Relaxed structures from a DFT study of gaseous Ni(N2); name: (dinitrogen)nickel

They can include metastable forms and fragments. An ion may have rearranged or come apart. Learned potentials proposed many of the starting structures.

The neutral form of Ni(N2) (2 N and 1 Ni atoms, singlet), relaxed in ωB97X-D3(BJ):
3
pbc="F F F"
Ni 0.84 1.229 0.266
N -0.113 -0.166 -0.035
N -0.727 -1.063 -0.231

The cation of Ni(N2) (2 N and 1 Ni atoms, charge +1, doublet), relaxed in ωB97X-D3(BJ):
3
pbc="F F F"
Ni 0.922 1.361 0.304
N -0.161 -0.237 -0.052
N -0.762 -1.124 -0.252

The anion of Ni(N2) (2 N and 1 Ni atoms, charge -1, doublet), relaxed in ωB97X-D3(BJ):
3
pbc="F F F"
Ni 1.657 2.612 0.513
N -1.263 -1.006 -0.392
N -0.394 -1.606 -0.121
